Relaxed structures from a DFT study of HCOOH adsorbed on Ru(0001) precovered with 5.9 CO per nm²

They can include metastable forms and reference structures, such as a clean host or a free molecule. Learned potentials proposed many of the starting structures, and made any amorphous part.

A slab (C7H2O8Ru64), relaxed in rev-vdW-DF2 with the first 32 atoms held:
81
Lattice="10.8425 0 0 -5.4212 9.3898 0 0 0 25" pbc="T T F"
Ru 0 1.565 6
Ru 2.711 1.565 6
Ru 5.421 1.565 6
Ru 8.132 1.565 6
Ru -1.355 3.912 6
Ru 1.355 3.912 6
Ru 4.066 3.912 6
Ru 6.777 3.912 6
Ru -2.711 6.26 6
Ru 0 6.26 6
Ru 2.711 6.26 6
Ru 5.421 6.26 6
Ru -4.066 8.607 6
Ru -1.355 8.607 6
Ru 1.355 8.607 6
Ru 4.066 8.607 6
Ru 1.355 0.783 8.138
Ru 4.066 0.783 8.138
Ru 6.777 0.783 8.138
Ru 9.487 0.783 8.138
Ru 0 3.13 8.138
Ru 2.711 3.13 8.138
Ru 5.421 3.13 8.138
Ru 8.132 3.13 8.138
Ru -1.355 5.477 8.138
Ru 1.355 5.477 8.138
Ru 4.066 5.477 8.138
Ru 6.777 5.477 8.138
Ru -2.711 7.825 8.138
Ru 0 7.825 8.138
Ru 2.711 7.825 8.138
Ru 5.421 7.825 8.138
Ru 5.429 1.545 10.263
Ru 0.014 1.555 10.267
Ru 2.717 1.57 10.285
Ru 8.135 1.58 10.259
Ru -1.369 3.903 10.257
Ru 1.377 3.911 10.262
Ru 4.074 3.909 10.253
Ru 6.784 3.907 10.255
Ru 0.008 6.238 10.254
Ru -2.689 6.266 10.256
Ru 2.706 6.265 10.266
Ru 5.429 6.259 10.251
Ru -4.072 8.596 10.293
Ru -1.36 8.61 10.253
Ru 1.378 8.612 10.255
Ru 4.08 8.588 10.258
Ru 4.069 0.758 12.308
Ru 6.791 0.773 12.315
Ru 2.716 3.139 12.317
Ru 8.135 3.118 12.322
Ru -1.348 5.483 12.31
Ru 1.356 5.489 12.313
Ru -2.701 7.82 12.311
Ru 2.704 7.821 12.314
Ru 5.429 7.814 12.332
Ru 1.391 0.773 12.393
Ru 9.473 0.76 12.439
Ru 5.42 3.072 12.437
Ru 0.004 3.161 12.422
Ru 4.039 5.502 12.434
Ru 6.82 5.484 12.432
Ru 0.001 7.823 12.449
C 9.34 0.635 14.316
C 5.23 2.679 14.277
C 0.001 3.498 14.286
C 7.072 5.32 14.301
C 3.789 5.662 14.304
C -0.075 7.879 14.335
O 1.666 1.084 14.535
H -4.063 8.132 14.453
O 5.097 2.452 15.408
O -0.003 3.682 15.43
O 7.215 5.202 15.444
O -3.925 8.394 15.425
C 1.678 0.296 15.492
O 9.292 0.567 15.474
O 3.657 5.748 15.452
O -0.132 7.923 15.492
H 1.86 0.664 16.513

A slab (C7H2O8Ru64), relaxed in rev-vdW-DF2 with the first 32 atoms held:
81
Lattice="10.8425 0 0 -5.4212 9.3898 0 0 0 25" pbc="T T F"
Ru 0 1.565 6
Ru 2.711 1.565 6
Ru 5.421 1.565 6
Ru 8.132 1.565 6
Ru -1.355 3.912 6
Ru 1.355 3.912 6
Ru 4.066 3.912 6
Ru 6.777 3.912 6
Ru -2.711 6.26 6
Ru 0 6.26 6
Ru 2.711 6.26 6
Ru 5.421 6.26 6
Ru -4.066 8.607 6
Ru -1.355 8.607 6
Ru 1.355 8.607 6
Ru 4.066 8.607 6
Ru 1.355 0.783 8.138
Ru 4.066 0.783 8.138
Ru 6.777 0.783 8.138
Ru 9.487 0.783 8.138
Ru 0 3.13 8.138
Ru 2.711 3.13 8.138
Ru 5.421 3.13 8.138
Ru 8.132 3.13 8.138
Ru -1.355 5.477 8.138
Ru 1.355 5.477 8.138
Ru 4.066 5.477 8.138
Ru 6.777 5.477 8.138
Ru -2.711 7.825 8.138
Ru 0 7.825 8.138
Ru 2.711 7.825 8.138
Ru 5.421 7.825 8.138
Ru -0.001 1.56 10.248
Ru 5.42 6.241 10.248
Ru -0.005 6.255 10.239
Ru 5.42 1.544 10.259
Ru 2.73 1.568 10.265
Ru 8.12 1.567 10.258
Ru -1.341 3.909 10.28
Ru 1.356 3.894 10.263
Ru 4.056 3.919 10.257
Ru 6.787 3.915 10.264
Ru -2.705 6.267 10.3
Ru 2.721 6.272 10.254
Ru -4.062 8.601 10.27
Ru -1.37 8.604 10.278
Ru 1.376 8.603 10.256
Ru 4.071 8.606 10.254
Ru 4.071 0.801 12.318
Ru 6.765 0.791 12.312
Ru -0.02 3.141 12.322
Ru 2.727 3.133 12.313
Ru 8.136 3.167 12.319
Ru -1.357 5.443 12.321
Ru 4.061 5.466 12.311
Ru 6.779 5.455 12.319
Ru 2.705 7.815 12.318
Ru 1.373 0.819 12.413
Ru 9.432 0.808 12.429
Ru 1.357 5.453 12.438
Ru -2.713 7.806 12.396
Ru 0.021 7.845 12.419
Ru 5.396 7.782 12.419
Ru 5.416 3.128 12.451
C 9.022 1.007 14.27
C 1.435 1.126 14.281
C 5.402 3.146 14.341
C 1.433 5.196 14.311
C 5.181 7.586 14.284
C 0.221 8.129 14.275
H -2.669 5.551 14.435
O -2.681 7.949 14.56
O 8.795 1.107 15.402
O 1.455 1.3 15.426
O -2.65 5.838 15.412
O 5.072 7.482 15.435
O 0.333 8.28 15.421
O 5.399 3.158 15.499
O 1.474 5.047 15.459
C -2.656 7.144 15.499
H -2.633 7.509 16.538

A slab (C7H2O8Ru64), relaxed in rev-vdW-DF2 with the first 32 atoms held:
81
Lattice="10.8425 0 0 -5.4212 9.3898 0 0 0 25" pbc="T T F"
Ru 0 1.565 6
Ru 2.711 1.565 6
Ru 5.421 1.565 6
Ru 8.132 1.565 6
Ru -1.355 3.912 6
Ru 1.355 3.912 6
Ru 4.066 3.912 6
Ru 6.777 3.912 6
Ru -2.711 6.26 6
Ru 0 6.26 6
Ru 2.711 6.26 6
Ru 5.421 6.26 6
Ru -4.066 8.607 6
Ru -1.355 8.607 6
Ru 1.355 8.607 6
Ru 4.066 8.607 6
Ru 1.355 0.783 8.138
Ru 4.066 0.783 8.138
Ru 6.777 0.783 8.138
Ru 9.487 0.783 8.138
Ru 0 3.13 8.138
Ru 2.711 3.13 8.138
Ru 5.421 3.13 8.138
Ru 8.132 3.13 8.138
Ru -1.355 5.477 8.138
Ru 1.355 5.477 8.138
Ru 4.066 5.477 8.138
Ru 6.777 5.477 8.138
Ru -2.711 7.825 8.138
Ru 0 7.825 8.138
Ru 2.711 7.825 8.138
Ru 5.421 7.825 8.138
Ru 0.022 1.561 10.246
Ru 8.126 1.558 10.241
Ru 4.072 3.892 10.246
Ru 2.704 6.262 10.241
Ru 4.079 8.59 10.241
Ru 2.697 1.574 10.267
Ru 5.436 1.566 10.255
Ru -1.348 3.899 10.252
Ru 1.375 3.896 10.285
Ru 6.777 3.905 10.289
Ru -2.714 6.256 10.285
Ru 0.015 6.257 10.26
Ru 5.436 6.263 10.251
Ru -4.055 8.595 10.281
Ru -1.355 8.595 10.251
Ru 1.364 8.595 10.289
Ru 1.346 0.752 12.313
Ru -1.336 5.48 12.313
Ru 1.36 5.494 12.345
Ru 0.008 7.823 12.345
Ru 5.43 7.823 12.313
Ru 4.046 0.81 12.418
Ru 6.779 0.777 12.371
Ru 9.509 0.792 12.424
Ru -0.032 3.099 12.359
Ru 2.698 3.136 12.428
Ru 5.411 3.115 12.394
Ru 8.144 3.111 12.369
Ru 4.066 5.502 12.416
Ru 6.759 5.489 12.358
Ru -2.711 7.787 12.386
Ru 2.724 7.815 12.383
C 6.831 3.847 13.784
C 1.272 3.897 13.751
C 1.354 8.496 13.789
C 9.59 0.918 14.312
C 3.954 1.012 14.3
C 4.043 5.67 14.306
O -1.219 5.668 14.57
O -2.501 7.489 14.605
O 1.05 4.128 14.929
O 6.841 3.997 14.972
O 1.294 8.551 14.984
H -0.516 5.139 15.057
C -1.826 6.673 15.216
O 9.636 0.996 15.465
O 3.909 1.101 15.453
O 4.027 5.767 15.458
H -1.68 6.708 16.306

A slab (C7H2O8Ru64), relaxed in rev-vdW-DF2 with the first 32 atoms held:
81
Lattice="10.8425 0 0 -5.4212 9.3898 0 0 0 25" pbc="T T F"
Ru 0 1.565 6
Ru 2.711 1.565 6
Ru 5.421 1.565 6
Ru 8.132 1.565 6
Ru -1.355 3.912 6
Ru 1.355 3.912 6
Ru 4.066 3.912 6
Ru 6.777 3.912 6
Ru -2.711 6.26 6
Ru 0 6.26 6
Ru 2.711 6.26 6
Ru 5.421 6.26 6
Ru -4.066 8.607 6
Ru -1.355 8.607 6
Ru 1.355 8.607 6
Ru 4.066 8.607 6
Ru 1.355 0.783 8.138
Ru 4.066 0.783 8.138
Ru 6.777 0.783 8.138
Ru 9.487 0.783 8.138
Ru 0 3.13 8.138
Ru 2.711 3.13 8.138
Ru 5.421 3.13 8.138
Ru 8.132 3.13 8.138
Ru -1.355 5.477 8.138
Ru 1.355 5.477 8.138
Ru 4.066 5.477 8.138
Ru 6.777 5.477 8.138
Ru -2.711 7.825 8.138
Ru 0 7.825 8.138
Ru 2.711 7.825 8.138
Ru 5.421 7.825 8.138
Ru 5.426 1.543 10.25
Ru 0.013 1.563 10.25
Ru 8.12 1.567 10.247
Ru 4.062 3.915 10.233
Ru -0.003 6.255 10.239
Ru 2.72 1.564 10.296
Ru -1.356 3.912 10.274
Ru 1.364 3.897 10.26
Ru 6.787 3.914 10.259
Ru -2.702 6.258 10.294
Ru 2.724 6.263 10.252
Ru 5.42 6.252 10.276
Ru -4.062 8.602 10.266
Ru -1.361 8.605 10.273
Ru 1.365 8.614 10.251
Ru 4.072 8.595 10.255
Ru 6.778 0.78 12.31
Ru -0.029 3.14 12.311
Ru 8.147 3.16 12.316
Ru -1.363 5.442 12.32
Ru 2.701 7.835 12.304
Ru 1.324 0.774 12.371
Ru 4.074 0.787 12.378
Ru 9.479 0.78 12.436
Ru 2.718 3.147 12.378
Ru 5.445 3.111 12.415
Ru 1.361 5.455 12.425
Ru 4.047 5.461 12.378
Ru 6.795 5.456 12.381
Ru -2.716 7.804 12.382
Ru 0.016 7.849 12.426
Ru 5.411 7.855 12.365
C 2.673 1.572 13.781
C 5.372 6.277 13.766
C 9.515 0.751 14.327
C 5.614 3.017 14.306
C 1.475 5.241 14.305
C 0.147 8.152 14.285
H -2.441 5.606 14.503
O -2.834 7.97 14.529
O 2.677 1.574 14.974
O 5.382 6.314 14.963
O 0.217 8.318 15.431
O 9.539 0.725 15.484
O 5.716 2.964 15.455
O 1.53 5.127 15.455
O -2.436 5.931 15.463
C -2.7 7.212 15.498
H -2.791 7.608 16.52

A slab (C7H2O8Ru64), relaxed in rev-vdW-DF2 with the first 32 atoms held:
81
Lattice="10.8425 0 0 -5.4212 9.3898 0 0 0 25" pbc="T T F"
Ru 0 1.565 6
Ru 2.711 1.565 6
Ru 5.421 1.565 6
Ru 8.132 1.565 6
Ru -1.355 3.912 6
Ru 1.355 3.912 6
Ru 4.066 3.912 6
Ru 6.777 3.912 6
Ru -2.711 6.26 6
Ru 0 6.26 6
Ru 2.711 6.26 6
Ru 5.421 6.26 6
Ru -4.066 8.607 6
Ru -1.355 8.607 6
Ru 1.355 8.607 6
Ru 4.066 8.607 6
Ru 1.355 0.783 8.138
Ru 4.066 0.783 8.138
Ru 6.777 0.783 8.138
Ru 9.487 0.783 8.138
Ru 0 3.13 8.138
Ru 2.711 3.13 8.138
Ru 5.421 3.13 8.138
Ru 8.132 3.13 8.138
Ru -1.355 5.477 8.138
Ru 1.355 5.477 8.138
Ru 4.066 5.477 8.138
Ru 6.777 5.477 8.138
Ru -2.711 7.825 8.138
Ru 0 7.825 8.138
Ru 2.711 7.825 8.138
Ru 5.421 7.825 8.138
Ru -2.689 6.266 10.249
Ru 0.021 1.557 10.278
Ru 2.706 1.555 10.278
Ru 5.41 1.557 10.258
Ru 8.154 1.561 10.257
Ru -1.364 3.918 10.26
Ru 1.362 3.914 10.255
Ru 4.089 3.919 10.259
Ru 6.785 3.891 10.252
Ru 0.017 6.245 10.262
Ru 2.708 6.244 10.263
Ru 5.414 6.268 10.25
Ru -4.06 8.588 10.288
Ru -1.35 8.62 10.258
Ru 1.36 8.607 10.255
Ru 4.075 8.617 10.257
Ru 4.074 0.776 12.32
Ru 9.491 0.774 12.318
Ru 5.425 3.126 12.308
Ru 8.134 3.135 12.308
Ru -1.362 5.476 12.312
Ru 1.357 5.479 12.326
Ru 4.081 5.479 12.312
Ru -2.71 7.813 12.31
Ru 5.429 7.813 12.31
Ru 1.36 0.743 12.397
Ru 6.785 0.816 12.445
Ru -0.032 3.158 12.419
Ru 2.752 3.16 12.423
Ru -0.023 7.809 12.441
Ru 2.745 7.808 12.437
Ru 6.779 5.463 12.452
C 6.836 1.125 14.312
C -0.328 3.258 14.287
C 2.969 3.289 14.299
C 6.739 5.137 14.314
C -0.256 7.735 14.316
C 3.043 7.681 14.3
H -4.051 7.863 14.434
O 1.356 0.862 14.56
O -0.492 3.305 15.434
O 3.09 3.361 15.449
O 3.213 7.62 15.446
O -4.046 8.142 15.413
C 1.366 0.056 15.499
O 6.875 1.3 15.456
O 6.712 4.927 15.454
O -0.386 7.705 15.467
H 1.368 0.422 16.538
